Relaxed structures from a DFT study of a Si dangling bond (backed by three Si, a centre of the Pb family) near the interface of SiO2 on Si0.75Ge0.25(110) strained to Si

They can include metastable forms and reference structures, such as a clean host or a free molecule. Learned potentials proposed many of the starting structures, and made any amorphous part.

A reaction's end (Ge24H7O73Si128, charge +1), relaxed in HSE06:
232
Lattice="10.8886 0 0 0 11.5491 0 -0.1192 0.8476 31.2664" pbc="T T T"
Si 1.489 4.098 0.546
Si 1.475 0.393 0.637
Si 7.926 2.172 0.632
Si 7.961 6.075 0.621
Si 2.882 6.013 0.676
Si 1.438 7.835 0.66
Si 2.923 2.24 0.788
Si 6.673 4.14 0.845
Si 6.705 8.034 0.838
Si 8.059 9.941 0.792
Si 6.618 0.222 0.861
Si 2.559 9.886 0.948
Si 10.877 0.313 2.529
Si 9.476 2.212 2.462
Si 0.007 4.126 2.458
Si 9.479 6.025 2.462
Ge -0.002 7.96 2.596
Si 9.523 9.936 2.612
Si 4.024 6.044 2.721
Si 5.369 0.281 2.805
Si 4.046 2.193 2.809
Ge 5.412 4.129 2.828
Ge 5.42 7.965 2.807
Si 4.057 9.906 2.755
Si 8.163 2.2 4.479
Si 1.273 4.167 4.492
Si 8.207 6.047 4.504
Si 1.234 0.282 4.554
Si 6.793 0.296 4.643
Si 2.665 6.046 4.609
Si 1.299 7.941 4.624
Ge 8.188 9.909 4.61
Ge 2.608 2.21 4.66
Si 6.862 4.136 4.676
Si 6.834 7.947 4.695
Ge 2.632 9.908 4.659
Si 10.851 0.246 6.521
Ge 9.468 2.173 6.49
Ge -0.02 4.155 6.504
Si 4.08 6.045 6.509
Si 9.499 6.093 6.473
Si 5.459 0.264 6.575
Ge 4.078 2.215 6.602
Si 5.473 4.151 6.566
Si -0.026 7.984 6.561
Si 5.434 7.972 6.582
Si 4.091 9.903 6.576
Si 9.514 9.892 6.588
Ge 8.124 6.067 8.429
Ge 1.348 0.271 8.479
Si 6.793 0.269 8.5
Si 2.702 2.226 8.541
Si 8.124 2.193 8.475
Si 1.337 4.11 8.488
Si 6.776 4.105 8.5
Ge 2.718 6.054 8.479
Si 1.34 8 8.482
Si 6.749 8.011 8.533
Si 2.739 9.876 8.507
Si 8.145 9.901 8.502
Si 9.49 2.19 10.395
Si -0.011 4.087 10.413
Si 4.08 6.09 10.434
Ge 9.548 6.066 10.402
Si 0.02 8.025 10.434
Si 9.514 9.903 10.415
Si -0.036 11.822 10.442
Si 4.013 2.205 10.471
Ge 5.417 4.127 10.464
Si 5.431 7.99 10.484
Si 4.038 9.863 10.473
Ge 5.405 11.817 10.452
Si 8.135 2.195 12.321
Si 2.678 2.189 12.395
Si 1.322 4.103 12.351
Si 6.786 4.095 12.415
Ge 2.677 6.069 12.355
Ge 8.136 6.056 12.387
Si 1.31 8.026 12.407
Si 6.746 7.996 12.438
Si 2.709 9.903 12.417
Ge 8.164 9.901 12.388
Si 1.347 11.806 12.357
Si 6.78 11.838 12.405
Ge 9.527 2.219 14.249
Si 4.059 2.172 14.298
Si 5.426 4.072 14.327
Si 0.013 4.156 14.295
Ge 4.105 6.069 14.332
Si 9.537 6.067 14.305
Ge 0.02 11.781 14.346
Si 5.42 11.828 14.321
Si -0.024 7.983 14.352
Si 5.429 8.039 14.395
Si 4.035 9.923 14.385
Si 9.489 9.865 14.375
Si 1.465 4.1 16.149
Ge 8.08 6.058 16.19
Si 6.758 11.828 16.249
Si 2.783 2.169 16.254
Ge 8.205 2.194 16.267
Si 6.747 4.091 16.254
Si 2.731 6.037 16.265
Si 8.08 9.911 16.257
Si 1.36 11.851 16.331
Ge 1.308 7.974 16.361
Si 6.694 8.023 16.389
Si 2.712 9.925 16.369
Si 9.523 5.94 18.045
Si 0.198 4.199 18.067
Si 4.121 2.181 18.2
Si 9.678 2.33 18.173
Si 5.452 4.105 18.221
Si 4.043 5.983 18.201
Si 10.66 7.979 18.245
Si 9.413 9.977 18.166
Si 5.453 11.796 18.204
Si -0.027 11.816 18.255
Si 5.284 7.947 18.364
Si 4 9.977 18.372
O 8.603 5.501 19.344
H 3.196 2.175 19.371
O 8.645 2.753 19.384
O 1.051 4.344 19.484
O 6.431 11.729 19.526
O 6.397 4.097 19.576
O 3.121 5.966 19.559
O 8.53 10.12 19.553
O 0.86 11.593 19.622
O 3.125 10.279 19.746
O 6.088 7.686 19.798
Si 7.972 4.126 19.924
Si 1.921 5.339 20.426
Si 0.289 7.928 20.521
Si 7.426 10.868 20.456
Si 1.776 10.656 20.573
O 1.032 6.559 20.994
O 1.08 9.262 20.992
H 9.861 7.955 21.184
Si 6.114 8.201 21.323
O 6.657 9.722 21.299
O 8.275 4.136 21.485
O 8.08 11.902 21.508
O 2.502 4.52 21.679
O 4.641 8.231 22.009
O 1.966 11.463 21.951
O 6.992 7.229 22.296
O 3.092 2.107 22.581
O 4.953 3.979 22.578
Si 3.359 3.691 22.736
Si 8.729 4.606 22.937
Si 7.705 0.838 23.001
O 6.614 2.018 23.014
O 9.187 6.165 23.015
Si 2.086 0.983 23.151
O 9.966 3.721 23.45
Si 8.105 7.279 23.485
O 0.71 1.689 23.634
Si 6.091 3.42 23.597
Si 4.462 8.35 23.611
O 8.429 8.869 23.667
O 9.038 1.275 23.771
O 7.372 4.385 23.813
O 7.028 11.168 23.783
O 3.223 9.293 23.987
Si 10.213 2.292 24.168
O 4.129 6.885 24.233
O 2.946 4.052 24.272
O 5.833 8.93 24.261
Si 7.242 9.719 24.409
O 2.689 11.791 24.465
H 0.441 9.208 24.591
O 0.81 10.043 24.875
O 5.357 3.282 25.046
O 7.833 6.856 25.049
Si 2.405 10.279 24.97
Si 3.912 3.807 25.553
O 10.125 2.538 25.779
Si 3.61 6.702 25.756
O 2.007 6.956 25.854
O 7.602 9.941 25.97
O 10.29 7.152 26.141
O 9.066 4.885 26.335
O 4.008 5.238 26.312
Si 8.811 6.478 26.28
O 3.291 2.693 26.533
O 2.899 10.053 26.507
H 6.644 12.265 26.481
O 4.354 7.837 26.625
Si 9.473 3.447 26.942
Si 0.811 7.05 26.928
Si 6.777 10.901 26.989
O 5.336 10.254 27.234
Si 4.079 9.28 27.29
O 8.149 2.811 27.641
O 8.135 7.028 27.64
O 1.399 1.313 27.806
Si 2.664 2.301 27.947
O 0.894 5.797 27.921
O 1.022 8.329 27.886
O 10.496 3.607 28.192
O 7.503 10.916 28.436
O 9.896 12.041 28.569
O 2.183 3.645 28.714
O 9.703 9.453 28.725
Si 0.803 4.48 28.816
O 3.737 1.506 28.873
O 7.322 4.954 28.933
O 3.848 8.918 28.868
Si 7.475 3.362 29.002
Si 7.425 6.549 28.993
Si 0.565 12.133 28.968
O 5.979 2.781 29.131
O 5.937 7.189 29.109
Si 0.373 9.199 29.053
Si 8.946 10.834 29.093
O 1.145 10.626 29.166
Si 4.797 2.079 29.943
Si 4.759 8 29.854
O 8.343 2.959 30.324
O 8.326 6.957 30.292
O 0.691 1.331 30.404
O 0.556 4.857 30.373
O 0.494 8.527 30.52
H 3.247 10.612 30.54
O 3.775 6.977 30.64
O 8.851 10.922 30.699
O 5.41 0.885 30.859
O 4.004 3.095 30.919
O 5.446 9.021 30.907
H 5.574 5.04 31.002
H 3.846 10.92 30.956
